Relaxed structures from a DFT study of interstitial O near the interface of SiO2 on Si3N4

They can include metastable forms and reference structures, such as a clean host or a free molecule. Learned potentials proposed many of the starting structures, and made any amorphous part.

A periodic cell (H22N162O151Si194, charge +1, net moment 1 μB), relaxed in HSE06:
529
Lattice="11.3 11.3 0 -11.3 11.3 0 0.0291 0.0511 25.4063" pbc="T T T"
O 6.31 10.14 0.116
Si 6.878 8.622 0.218
O -4.99 10.145 0.15
N 1.803 6.469 0.343
Si -4.428 8.625 0.261
Si -8.072 9.735 0.32
Si 3.227 9.725 0.284
O -0.805 10.59 0.348
O 10.502 10.588 0.34
O -2.287 17.201 0.346
N 1.803 17.783 0.346
O -2.311 5.927 0.394
N -0.571 19.172 0.428
N -0.565 7.871 0.455
Si -1.648 2.258 0.702
Si -1.661 13.55 0.705
O 5.006 5.913 0.783
N -7.102 8.374 0.829
N 4.2 8.363 0.79
O 4.989 17.227 0.813
N 1.686 9.272 0.861
O -0.215 14.256 0.948
N 1.685 20.574 0.884
O -0.2 2.954 0.964
Si 1.165 2.024 1.078
N 3.789 11.142 1.064
N -7.512 11.151 1.101
Si 1.157 13.337 1.062
Si -5.163 16.088 1.073
Si 6.124 16.11 1.101
N -2.984 3.102 1.292
Si 3.49 3.832 1.326
Si -5.782 10.912 1.294
Si 5.522 10.91 1.261
N -2.999 14.391 1.291
Si 3.487 15.144 1.326
Si -1.286 6.627 1.425
Si -1.279 17.913 1.39
N -5.024 12.338 1.635
N 6.283 12.337 1.602
O -8.732 13.846 1.695
O 2.56 13.858 1.68
N -6.202 14.813 1.727
N 5.094 14.818 1.726
N -4.673 7.966 1.844
N 6.64 7.965 1.804
N 9.28 12.18 1.837
Si -0.67 11.136 1.9
Si 10.63 11.131 1.894
N -2.023 12.182 1.864
N -0.092 5.515 2.006
Si 1.529 6.133 1.958
N -0.082 16.813 1.99
Si 1.535 17.447 1.966
Si -3.519 12.9 2.088
Si 7.788 12.899 2.068
N 0.693 0.879 2.225
N 0.678 12.2 2.225
N 2.722 4.967 2.332
Si 5.043 8.414 2.342
N 2.73 16.283 2.337
N -4.187 5.287 2.447
Si -6.263 8.426 2.388
N -4.176 16.58 2.413
Si 1.316 9.198 2.557
Si 1.315 20.498 2.58
Si -5.773 13.462 2.731
Si 5.531 13.455 2.703
Si -3.259 3.896 2.798
N -6.085 10.064 2.813
N 5.212 10.051 2.777
Si -3.253 15.196 2.799
N -2.146 7.129 2.904
H -1.01 9.063 2.943
N -0.298 9.783 2.874
Si -7.532 11.027 2.893
Si 3.766 11.019 2.856
Si -3.894 18.22 2.92
N -2.14 18.395 2.88
H -1.015 20.354 2.946
N -0.306 21.074 2.864
Si -3.9 6.93 2.963
N 1.478 7.549 3.055
N 1.483 18.848 3.088
H 3.65 6.847 3.4
N 7.082 13.844 3.401
N -4.216 13.855 3.42
Si -0.304 15.912 3.435
Si -0.319 4.627 3.456
N -8.902 10.183 3.519
N 2.39 10.194 3.496
H 3.626 18.201 3.485
N 4.406 7.47 3.638
N -6.984 12.573 3.646
N 4.319 12.561 3.602
N 0.873 3.427 3.739
N -1.81 3.869 3.739
N -6.899 7.506 3.704
N 0.897 14.733 3.731
N -1.787 15.131 3.719
Si 0.717 1.695 3.827
Si 2.378 4.237 3.837
Si 0.717 13.011 3.83
Si 2.397 15.549 3.838
H -1.561 1.889 4.115
H -1.576 13.098 4.098
N -0.824 1.285 4.441
Si -1.639 6.747 4.534
N 6.83 7.344 4.547
N -0.802 12.608 4.514
Si -1.633 17.987 4.507
N -0.143 6.008 4.641
N -4.473 7.403 4.585
N -0.126 17.279 4.63
N 2.403 5.668 4.713
Si 1.337 6.923 4.689
N 2.415 16.957 4.747
Si 1.349 18.21 4.73
N -9.337 12.438 4.905
N 1.981 12.462 4.882
N 3.415 3.525 4.997
N 3.47 14.835 4.961
N -2.851 5.591 5.121
Si 5.237 7.184 5.104
Si -9.395 10.712 5.099
Si 1.9 10.743 5.074
Si -7.78 13.164 5.108
Si 3.546 13.174 5.059
N -2.842 16.815 5.099
Si -6.053 7.232 5.166
H -3.868 13.753 5.186
H 7.468 13.76 5.15
Si -2.261 4.053 5.448
Si -2.237 15.286 5.439
N 0.372 10.475 5.742
N 0.344 21.702 5.671
N -2.033 7.831 5.837
Si 10.306 11.592 5.755
N -2.026 19.037 5.817
Si 3.281 4.992 5.949
Si -3.505 6.886 5.922
Si -0.968 11.654 5.864
N 8.104 14.015 5.917
Si -3.509 18.111 5.879
N 4.844 5.664 5.99
N -3.233 13.999 5.957
Si 3.331 16.277 5.954
N 4.867 16.998 6.024
H 5.563 10.709 6.108
N 1.831 7.716 6.163
N 3.048 10.166 6.232
N 8.961 10.635 6.212
N 1.875 18.958 6.237
N -8.241 10.129 6.262
N -2.359 10.755 6.33
H -0.385 16.225 6.327
H -0.474 5.04 6.406
N 5.048 8.28 6.468
H -5.764 10.686 6.46
N -6.226 8.296 6.568
N 4.206 12.84 6.628
N -1.067 15.538 6.627
N -1.144 4.329 6.669
Si 3.339 8.531 6.727
N -7.151 12.837 6.7
Si -7.941 8.508 6.815
Si 4.357 11.124 6.82
Si -1.981 20.346 6.848
Si -1.992 9.137 6.885
Si -7.048 11.134 6.99
N -0.585 0.833 7.308
N -4.311 17.829 7.34
N 2.242 5.184 7.356
N -4.285 6.583 7.397
N -0.497 12.158 7.418
N 2.336 16.397 7.405
Si -5.528 16.561 7.389
Si 5.816 16.588 7.407
Si 0.352 21.929 7.377
Si 0.46 10.682 7.453
Si -3.865 13.799 7.529
Si 7.483 13.781 7.483
N 6.076 14.861 7.537
N -5.268 14.838 7.626
Si 1.791 6.813 7.693
Si 6.327 8.122 7.735
N 7.702 9.136 7.663
Si 8.02 10.863 7.663
N -3.591 9.195 7.758
Si -3.321 10.926 7.788
N 6.847 12.132 7.754
Si 1.868 18.04 7.758
Si -4.961 8.159 7.856
N -0.525 9.332 7.923
N -4.522 12.188 7.943
N -0.532 20.556 7.931
Si 4.708 13.855 8.01
Si -6.668 13.865 8.09
N -9.691 11.515 8.157
Si -1.033 15.1 8.24
N 0.547 3.156 8.282
Si -1.083 3.796 8.252
N 3.133 7.721 8.254
N 3.195 18.951 8.337
Si 0.5 1.492 8.412
N 1.695 11.572 8.374
N 0.584 14.443 8.383
N -2.398 2.7 8.502
N 4.348 10.792 8.519
N -2.405 14.061 8.499
Si 1.908 4.082 8.621
Si 0.536 12.794 8.561
N -7.117 10.86 8.718
Si 2.005 15.299 8.68
N 4.861 5.521 8.794
N 0.544 6.96 8.905
N 3.277 14.236 8.94
N -8.077 14.415 8.885
N 4.95 16.815 8.856
N 0.616 18.234 8.948
N 8.87 11.126 9.138
Si 5.749 11.673 9.076
Si 0.206 8.605 9.244
Si -5.686 11.704 9.242
Si 4.265 7.014 9.326
N 5.62 8.088 9.311
N -2.457 11.237 9.26
Si 0.248 19.886 9.286
Si 4.334 18.29 9.445
N -5.667 8.148 9.476
Si 2.834 10.836 9.456
Si -8.735 10.989 9.453
N -1.137 4.881 9.581
Si 9.374 12.725 9.564
Si -2.013 12.864 9.633
N 5.339 13.22 9.554
N -1.069 16.159 9.582
H -6.077 16.276 9.566
H 5.381 16.288 9.607
N -6.252 13.192 9.719
N 1.669 9.541 9.831
N 1.687 20.846 9.867
N -0.249 1.26 9.971
H -1.978 16.38 9.96
H -1.971 4.821 10.145
N -0.311 12.64 10.122
N 1.641 4.852 10.15
Si 0.186 5.767 10.184
N 6.461 10.614 10.172
N 1.731 16.118 10.171
Si 0.266 17.031 10.203
N -4.897 10.68 10.316
Si 3.88 13.528 10.426
Si -7.785 13.643 10.43
Si 5.766 9.13 10.619
Si 8.026 11.101 10.618
Si -3.346 11.247 10.709
N -8.933 12.321 10.692
N -0.544 8.775 10.797
N 3.741 6.605 10.911
Si -5.468 9.156 10.85
N 3.377 11.878 10.868
N -0.401 19.959 10.876
H -2.598 7.082 11.04
N 8.402 12.783 10.954
N -3.028 12.974 11.005
N 3.891 17.769 11.035
H -2.521 18.356 11.082
Si 2.872 5.116 11.304
Si 2.955 16.298 11.334
Si 0.582 0.834 11.381
Si 0.991 9.319 11.363
N 4.202 9.365 11.36
Si 1.164 20.488 11.458
Si -0.102 12.052 11.641
Si -1.412 7.599 11.73
N 3.727 14.751 11.682
N -7.664 14.883 11.703
N -0.204 6.329 11.807
N -0.138 17.537 11.843
Si -1.324 18.84 11.792
O 6.705 8.672 11.889
O -4.283 8.811 11.945
N -6.863 9.158 11.917
Si 3.505 7.915 12.01
N 8.469 10.645 12.225
Si 4.161 10.911 12.175
Si -7.551 7.612 12.314
N 1.819 8.161 12.27
N -10.395 10.648 12.27
N 0.787 10.779 12.254
N -2.732 10.899 12.304
N 2.027 19.284 12.388
Si 8.946 12.354 12.492
N -0.642 1.48 12.616
Si -2.58 12.629 12.598
O 2.191 5.548 12.723
N -0.898 12.969 12.808
O 2.244 16.686 12.758
Si 1.088 6.72 12.898
Si 7.078 9.899 12.92
N 5.769 11.082 12.864
Si 1.153 17.883 12.931
Si -3.966 9.995 13.049
O 5.587 16.03 12.979
N -5.332 11.096 13.069
O -5.778 16.098 13.168
N -1.756 8.233 13.293
Si -6.776 10.217 13.326
Si -6.925 14.92 13.308
Si 4.47 14.866 13.279
N -1.67 19.518 13.337
O 3.144 11.051 13.448
H -1.25 20.438 13.405
O -8.111 11.105 13.527
N 4.065 7.712 13.575
H -1.126 8.982 13.559
O 7.859 12.843 13.617
O 5.258 13.525 13.61
O -6.17 13.547 13.664
N -6.679 7.038 13.76
Si -9.665 10.715 13.804
Si 1.602 10.755 13.805
O -3.575 13.103 13.767
O -3.704 17.987 13.789
Si -5.311 5.973 13.937
O -3.882 6.79 13.886
Si 6.313 12.371 13.879
Si -5.06 12.474 14.045
Si -5.105 17.226 14.11
Si -0.018 1.8 14.153
O 1.005 3.047 14.232
O 1.092 14.352 14.179
N 4.969 7.131 14.337
Si -0.039 13.217 14.254
O 0.873 6.942 14.5
Si -2.941 7.987 14.516
O 0.829 18.136 14.511
Si -2.916 19.27 14.483
O 3.405 3.84 14.621
N 7.329 9.377 14.568
O -10.444 11.824 14.64
O 0.754 11.85 14.606
O 3.499 15.068 14.604
O 1.489 9.442 14.684
N -3.815 9.476 14.679
O 1.476 20.679 14.658
N -6.536 9.523 14.907
O -1.21 1.993 15.203
O -5.101 5.183 15.343
Si -6.844 7.893 15.252
Si 2.089 3.303 15.428
O 6.252 11.767 15.382
O -1.124 13.564 15.352
Si 2.158 14.583 15.407
Si 1.54 8.05 15.498
O -5.099 11.823 15.536
O -4.807 16.58 15.543
Si 1.486 19.291 15.463
O 4.809 9.521 15.635
Si -5.126 10.174 15.677
Si 4.548 7.941 15.799
Si 6.288 10.188 15.766
O 2.999 18.886 15.847
O -2.216 7.808 15.942
O -2.357 19.058 15.99
O 2.999 7.644 16.082
O -8.949 13.199 16.239
O 2.363 13.152 16.194
O -5.715 7.408 16.331
O 1.4 4.365 16.473
O 1.418 15.62 16.453
Si -4.992 5.999 16.731
Si -1.162 1.937 16.811
O -0.848 5.847 16.84
O -0.83 17.138 16.838
O 5.591 7.364 16.906
O 0.729 8.307 16.868
Si -1.102 13.331 16.946
O 0.782 19.557 16.883
Si -4.888 17.265 17.005
Si -2.035 6.857 17.238
O 0.052 1.011 17.31
O -5.23 9.921 17.281
O 0.089 12.337 17.349
O -2.572 12.797 17.25
O 8.685 12.752 17.267
Si -2.004 18.15 17.299
O -0.903 3.388 17.424
Si 0.079 4.655 17.402
O -3.511 6.177 17.351
O 6.533 10.141 17.374
O -9.347 10.59 17.435
Si -9.644 12.209 17.373
Si 1.694 12.213 17.392
Si 0.145 15.992 17.437
O 1.937 10.592 17.494
O -3.421 17.429 17.648
O -0.819 14.723 17.672
O -5.785 16.247 17.81
O 5.463 16.45 17.766
Si 1.182 9.269 18.108
Si 1.221 20.574 18.09
O -6.58 13.962 18.438
O 4.752 14.098 18.376
Si -3.341 12.987 18.646
O 7.338 14.634 18.606
O -1.664 7.569 18.654
Si -5.51 10.698 18.686
Si 5.942 10.847 18.719
O 4.439 11.458 18.72
O -9.045 12.844 18.737
O 2.335 12.894 18.705
Si 7.992 13.151 18.665
O -1.549 18.906 18.662
O -0.216 9.737 18.78
O -4.491 11.914 18.758
O -4.005 14.451 18.767
Si 5.838 15.241 18.753
O -0.169 21.082 18.751
O 0.453 4.997 18.916
O -6.965 11.372 18.87
Si -5.49 15.08 18.853
O 0.599 16.444 18.9
O 6.802 12.159 18.998
Si 3.896 12.943 19.12
O 2.072 8.386 19.166
Si -7.499 12.869 19.193
O 2.099 19.713 19.176
Si -1.335 8.874 19.575
Si -1.271 20.223 19.573
O -2.746 9.604 19.822
O 8.601 9.622 19.823
O -2.233 12.676 19.761
O 9.101 12.872 19.795
O -5.273 9.769 19.994
O 6.075 9.877 20.01
O 3.819 6.537 20.195
O 5.755 15.947 20.193
O 3.845 17.886 20.214
O -5.597 15.851 20.257
Si 2.484 7.446 20.447
Si 0.686 4.94 20.508
Si 0.75 16.286 20.501
Si 2.51 18.791 20.473
O 1.798 3.788 20.731
O -7.425 13.386 20.715
O 3.947 13.415 20.663
O 1.85 15.117 20.701
O 1.285 6.417 20.866
Si -3.935 9.83 20.913
Si 7.418 9.853 20.921
O 1.328 17.753 20.929
Si 4.804 5.596 21.101
O -0.706 8.737 21.074
Si 4.838 16.929 21.09
O -0.628 20.106 21.065
O -0.675 4.546 21.341
Si -2.337 12.255 21.315
Si 8.997 12.315 21.315
O -0.632 15.846 21.286
Si 3.089 3.237 21.529
Si 3.141 14.544 21.492
O -3.657 11.311 21.564
O 7.725 11.319 21.584
O 10.291 11.412 21.649
O 2.854 8.423 21.696
O -1.073 11.343 21.704
O 2.877 19.782 21.71
O 3.926 4.552 21.983
O -5.515 6.544 21.998
O 5.771 6.535 21.967
O 7.304 8.686 22.031
O -2.334 13.705 22.038
O 3.988 15.849 21.952
O -4.005 8.695 22.059
O 8.937 13.717 22.125
Si -0.459 9.93 22.174
Si -0.415 21.305 22.166
O 1.12 10.241 22.372
O -10.142 10.308 22.41
Si -1.269 3.555 22.518
Si -1.246 14.848 22.453
O -8.661 13.753 22.839
O 2.663 13.762 22.798
Si -4.487 7.387 22.902
Si 6.81 7.376 22.866
O -0.027 2.676 23.031
Si -9.088 9.222 22.974
Si 2.19 9.178 22.951
O -0.004 13.981 22.989
O -3.215 6.461 23.294
O -3.221 17.744 23.256
O -1.154 9.422 23.533
O -1.143 20.784 23.504
Si 1.394 2.933 23.709
Si 1.416 14.243 23.673
O -1.954 15.615 23.693
O 1.46 15.922 23.745
O -1.952 4.333 23.763
O 1.44 4.611 23.769
O 1.28 8.124 23.788
O 1.292 19.462 23.794
O 3.678 6.533 24.004
O 3.228 9.805 24.04
O 3.684 17.851 24.018
O -8.051 9.824 24.076
N -5.181 7.778 24.418
N 6.118 7.769 24.382
Si -2.964 16.643 24.427
Si -2.972 5.364 24.472
Si 2.542 5.495 24.581
Si 2.544 16.81 24.581
H -1.733 1.817 24.74
H -1.748 13.098 24.746
O 1.503 1.873 24.929
O 1.508 13.2 24.91
O -4.384 4.768 25.044
O -4.371 16.045 25.013
Si 4.712 7.153 25.124
Si -1.337 9.263 25.119
Si -1.332 20.575 25.088
O 3.356 4.228 25.185
Si -6.595 7.169 25.153
O 3.355 15.543 25.185
O 8.449 8.88 25.329
Si 1.082 7.986 25.38
O -2.852 8.883 25.391
Si 1.085 19.301 25.383
